Relaxed structures: F-43m BeSe(110) on Pnma GdAlO3(110)

5 cells of BeSe(110) on 2 of GdAlO3(110), with [001] along [001]; the film is strained by +1.1% and −0.2% in the plane and −0.2% along its normal. The learned potential PET-MAD placed the film on the substrate, for up to three pairs of terminations. DFT then relaxed up to 6 Å on each side of the interface, with the rest of the substrate held and the rest of the film rigid, and the same atoms of each slab alone.

The strained slab of F-43m BeSe(110) alone (50 Be and 50 Se atoms), relaxed in r2SCAN+rVV10:
100
Lattice="5.2143 0 0 0 18.1834 0 0 0 30.24" pbc="T T F"
Se 3.728 2.536 6.843
Se 3.728 6.173 6.843
Se 3.727 9.809 6.843
Se 3.728 13.446 6.843
Se 3.727 17.083 6.843
Be 2.71 0.718 7.382
Be 2.71 4.354 7.382
Be 2.71 7.991 7.382
Be 2.71 11.628 7.382
Be 2.71 15.265 7.382
Be 4.956 2.536 8.702
Be 4.957 6.173 8.702
Be 4.956 9.81 8.702
Be 4.957 13.447 8.702
Be 4.956 17.084 8.702
Se 1.046 0.718 8.767
Se 1.045 4.355 8.767
Se 1.046 7.992 8.767
Se 1.046 11.628 8.767
Se 1.046 15.265 8.767
Be 2.361 0.719 10.595
Se 3.67 2.537 10.571
Be 2.36 4.355 10.595
Se 3.67 6.173 10.571
Be 2.361 7.992 10.595
Se 3.67 9.81 10.571
Be 2.361 11.629 10.595
Se 3.67 13.447 10.571
Be 2.361 15.265 10.595
Se 3.67 17.084 10.571
Se 1.051 0.718 12.392
Be 4.962 2.537 12.392
Se 1.051 4.355 12.392
Be 4.962 6.173 12.392
Se 1.051 7.992 12.392
Be 4.962 9.81 12.392
Se 1.051 11.629 12.392
Be 4.962 13.447 12.392
Se 1.051 15.265 12.392
Be 4.962 17.084 12.392
Be 2.355 0.718 14.212
Se 3.659 2.537 14.212
Be 2.355 4.355 14.212
Se 3.659 6.173 14.212
Be 2.355 7.992 14.212
Se 3.659 9.81 14.212
Be 2.355 11.629 14.212
Se 3.659 13.447 14.212
Be 2.355 15.265 14.212
Se 3.659 17.084 14.212
Se 1.051 0.718 16.031
Be 4.962 2.537 16.031
Se 1.051 4.355 16.031
Be 4.962 6.173 16.031
Se 1.051 7.992 16.031
Be 4.962 9.81 16.031
Se 1.051 11.629 16.031
Be 4.962 13.447 16.031
Se 1.051 15.265 16.031
Be 4.962 17.084 16.031
Be 2.355 0.718 17.851
Se 3.659 2.537 17.851
Be 2.355 4.355 17.851
Se 3.659 6.173 17.851
Be 2.355 7.992 17.851
Se 3.659 9.81 17.851
Be 2.355 11.629 17.851
Se 3.659 13.447 17.851
Be 2.355 15.265 17.851
Se 3.659 17.084 17.851
Be 4.969 2.535 19.645
Be 4.969 6.172 19.645
Be 4.969 9.809 19.645
Be 4.969 13.446 19.645
Be 4.969 17.082 19.645
Se 1.06 0.718 19.665
Se 1.06 4.354 19.665
Se 1.06 7.991 19.665
Se 1.06 11.627 19.665
Se 1.06 15.264 19.665
Be 2.347 0.716 21.528
Se 3.654 2.534 21.471
Be 2.347 4.353 21.528
Se 3.654 6.171 21.471
Be 2.347 7.99 21.528
Se 3.654 9.808 21.471
Be 2.347 11.626 21.528
Se 3.654 13.445 21.471
Be 2.347 15.263 21.528
Se 3.654 17.081 21.471
Be 0.121 2.533 22.848
Be 0.121 6.169 22.848
Be 0.121 9.806 22.848
Be 0.121 13.443 22.848
Be 0.121 17.079 22.848
Se 1.13 0.714 23.392
Se 1.13 4.351 23.392
Se 1.13 7.988 23.392
Se 1.13 11.624 23.392
Se 1.13 15.261 23.392

The interface (36 Al, 50 Be, 36 Gd, 108 O and 50 Se atoms), relaxed in r2SCAN+rVV10:
280
Lattice="5.2143 0 0 0 18.1834 0 0 0 51.84" pbc="T T F"
O 2.391 8.604 6.695
O 2.391 17.695 6.695
Gd 2.767 1.612 6.918
Gd 2.767 10.703 6.918
O 4.97 1.577 7.095
O 4.97 10.668 7.095
O 3.52 3.736 7.309
O 3.52 12.828 7.309
Al 5.059 3.148 8.091
Al 2.582 7.735 8.145
Al 5.059 12.239 8.091
Al 2.582 16.826 8.145
O 1.564 2.241 8.701
O 1.564 11.332 8.701
Gd 0.101 0.332 8.922
O 0.46 4.661 8.897
Gd 0.101 9.423 8.922
O 0.46 13.752 8.897
O 3.606 6.56 8.969
O 1.079 7.408 9.043
O 3.606 15.652 8.969
O 1.079 16.5 9.043
O 3.093 0.092 9.16
Gd 2.656 4.477 9.175
O 3.093 9.184 9.16
Gd 2.656 13.569 9.175
O 4.163 2.474 9.533
O 4.163 11.565 9.533
Al 5.199 6.157 9.952
Al 5.199 15.249 9.952
Al 2.625 1.638 10.193
Al 2.625 10.729 10.193
O 1.114 0.729 10.863
O 1.114 9.821 10.863
O 2.176 3.189 11.13
O 4.111 5.033 11.119
Gd 2.553 7.779 11.059
O 2.176 12.281 11.13
O 4.111 14.124 11.119
Gd 2.553 16.871 11.059
O 1.485 5.794 11.179
O 4.778 7.616 11.246
O 1.485 14.886 11.179
O 4.778 16.708 11.246
Gd 5.177 3.042 11.431
Gd 5.177 12.133 11.431
O 3.688 0.993 11.587
O 3.688 10.084 11.587
Al 2.608 4.659 12.222
Al 2.608 13.751 12.222
Al 5.198 0.088 12.255
Al 5.198 9.18 12.255
O 1.489 8.292 12.995
O 1.489 17.384 12.995
Gd 0.05 6.279 13.148
Gd 0.05 15.37 13.148
O 0.397 1.655 13.257
O 3.725 3.527 13.304
O 1.118 4.235 13.343
O 0.397 10.747 13.257
O 3.725 12.618 13.304
O 1.118 13.327 13.343
O 3.004 6.106 13.39
O 3.004 15.198 13.39
Gd 2.657 1.483 13.499
Gd 2.657 10.575 13.499
O 4.096 8.561 13.652
O 4.096 17.652 13.652
Al 0 3.115 14.398
Al 2.607 7.66 14.398
Al 0 12.206 14.398
Al 2.607 16.752 14.398
O 1.118 6.76 15.144
O 1.118 15.852 15.144
Gd 2.558 4.747 15.297
Gd 2.558 13.838 15.297
O 2.21 0.123 15.406
O 2.21 9.215 15.406
O 4.096 1.994 15.453
O 1.489 2.703 15.492
O 4.817 4.574 15.539
O 4.096 11.086 15.453
O 1.489 11.795 15.492
O 4.817 13.666 15.539
Gd 5.165 9.042 15.648
Gd 5.165 18.134 15.648
O 3.725 7.029 15.801
O 3.725 16.12 15.801
Al 2.607 1.583 16.547
Al 0 6.128 16.547
Al 2.607 10.674 16.547
Al 0 15.22 16.547
O 1.489 5.228 17.293
O 1.489 14.32 17.293
Gd 0.05 3.215 17.446
Gd 0.05 12.306 17.446
O 3.725 0.462 17.602
O 1.118 1.171 17.641
O 0.397 7.683 17.555
O 3.725 9.554 17.602
O 1.118 10.263 17.641
O 0.397 16.774 17.555
O 3.004 3.042 17.688
O 3.004 12.134 17.688
Gd 2.657 7.51 17.797
Gd 2.657 16.602 17.797
O 4.096 5.497 17.95
O 4.096 14.588 17.95
Al 0 0.051 18.696
Al 2.607 4.596 18.696
Al 0 9.142 18.696
Al 2.607 13.688 18.696
O 1.118 3.696 19.442
O 1.118 12.788 19.442
Gd 2.558 1.682 19.595
Gd 2.558 10.774 19.595
O 2.21 6.151 19.703
O 2.21 15.242 19.703
O 4.817 1.51 19.837
O 4.096 8.022 19.75
O 1.489 8.73 19.79
O 4.817 10.602 19.837
O 4.096 17.114 19.75
O 1.489 17.822 19.79
Gd 5.165 5.978 19.945
Gd 5.165 15.07 19.945
O 3.725 3.964 20.099
O 3.725 13.056 20.099
Al 5.21 3.066 20.832
Al 2.604 7.618 20.864
Al 0.003 12.165 20.867
Al 2.615 16.699 20.865
O 1.491 11.253 21.512
O 1.492 2.242 21.602
Gd 0.025 0.067 21.709
Gd 0.035 9.23 21.71
O 0.391 13.747 21.848
O 2.994 0.004 21.935
O 0.369 4.6 21.93
O 3.747 6.49 21.93
O 3.771 15.632 21.891
O 1.126 7.174 21.964
O 3.003 9.09 21.957
Gd 2.634 13.609 21.994
O 1.162 16.271 21.993
Gd 2.645 4.506 22.061
O 4.053 2.435 22.206
O 4.09 11.529 22.267
Al 2.618 1.514 22.922
Al 2.559 10.659 22.923
Al 5.212 15.201 23.138
Al 0.004 6.13 23.159
O 1.097 0.717 23.584
O 1.093 9.773 23.617
O 2.037 12.222 23.836
Gd 2.574 7.786 23.913
Gd 5.208 2.929 24.048
O 4.036 14.05 23.972
Gd 2.546 16.855 23.964
O 2.283 3.049 24.143
O 1.553 5.643 24.115
O 4.801 16.752 24.14
O 4.103 4.935 24.163
O 4.801 7.634 24.167
O 1.496 14.785 24.236
Gd 5.02 11.973 24.331
O 3.679 0.873 24.38
O 3.665 10.001 24.436
Al 2.596 13.584 24.875
Al 0.126 0.098 24.999
Al 2.604 4.608 25.044
Al 0.2 9.107 25.049
O 1.698 8.418 25.82
O 1.636 17.703 25.835
O 0.246 1.744 25.896
O 0.343 10.641 26.054
O 3.174 12.58 26.12
Gd 2.453 1.562 26.182
Gd 2.543 10.473 26.346
O 2.471 3.995 26.656
Be 2.871 4.17 28.114
Se 3.994 6.014 28.579
Se 3.865 2.179 28.734
Se 3.904 16.794 28.702
Se 3.863 9.568 28.822
Se 3.99 13.191 28.839
Be 2.817 7.671 29.174
Be 2.911 14.985 29.292
Be 2.88 0.382 29.355
Be 2.969 11.444 29.484
Se 1.25 4.095 30.445
Be 5.1 5.818 30.509
Be 5.15 2.349 30.588
Se 1.213 7.685 30.621
Be 5.141 16.818 30.582
Se 1.191 0.456 30.66
Be 5.202 9.518 30.658
Se 1.222 11.375 30.702
Be 5.161 13.216 30.686
Se 1.246 15.013 30.665
Be 2.469 4.093 32.34
Se 3.833 2.287 32.425
Se 3.836 5.887 32.405
Se 3.849 9.527 32.448
Se 3.849 16.822 32.44
Be 2.542 0.47 32.469
Be 2.538 7.684 32.45
Be 2.562 11.354 32.508
Se 3.842 13.188 32.487
Be 2.547 15.019 32.487
Se 1.229 0.45 34.261
Be 5.14 2.268 34.261
Se 1.229 4.087 34.261
Be 5.14 5.905 34.261
Se 1.229 7.723 34.261
Be 5.14 9.542 34.261
Se 1.229 11.36 34.261
Be 5.14 13.178 34.261
Se 1.229 14.997 34.261
Be 5.14 16.815 34.261
Be 2.533 0.45 36.081
Se 3.836 2.268 36.081
Be 2.533 4.087 36.081
Se 3.836 5.905 36.081
Be 2.533 7.723 36.081
Se 3.836 9.542 36.081
Be 2.533 11.36 36.081
Se 3.836 13.178 36.081
Be 2.533 14.997 36.081
Se 3.836 16.815 36.081
Se 1.229 0.45 37.9
Be 5.14 2.268 37.9
Se 1.229 4.087 37.9
Be 5.14 5.905 37.9
Se 1.229 7.723 37.9
Be 5.14 9.542 37.9
Se 1.229 11.36 37.9
Be 5.14 13.178 37.9
Se 1.229 14.997 37.9
Be 5.14 16.815 37.9
Be 2.533 0.45 39.72
Se 3.836 2.268 39.72
Be 2.533 4.087 39.72
Se 3.836 5.905 39.72
Be 2.533 7.723 39.72
Se 3.836 9.542 39.72
Be 2.533 11.36 39.72
Se 3.836 13.178 39.72
Be 2.533 14.997 39.72
Se 3.836 16.815 39.72
Se 1.238 0.449 41.534
Be 5.147 2.267 41.514
Se 1.238 4.086 41.534
Be 5.147 5.904 41.514
Se 1.238 7.722 41.534
Be 5.147 9.54 41.514
Se 1.238 11.359 41.534
Be 5.147 13.177 41.514
Se 1.238 14.996 41.534
Be 5.147 16.814 41.514
Se 3.832 2.266 43.34
Se 3.832 5.903 43.34
Se 3.832 9.539 43.34
Se 3.832 13.176 43.34
Se 3.832 16.813 43.34
Be 2.525 0.448 43.396
Be 2.525 4.084 43.396
Be 2.525 7.721 43.396
Be 2.525 11.358 43.396
Be 2.525 14.995 43.396
Be 0.298 2.264 44.717
Be 0.298 5.901 44.717
Be 0.298 9.538 44.717
Be 0.298 13.174 44.717
Be 0.298 16.811 44.717
Se 1.308 0.446 45.261
Se 1.308 4.082 45.261
Se 1.308 7.719 45.261
Se 1.308 11.356 45.261
Se 1.308 14.992 45.261
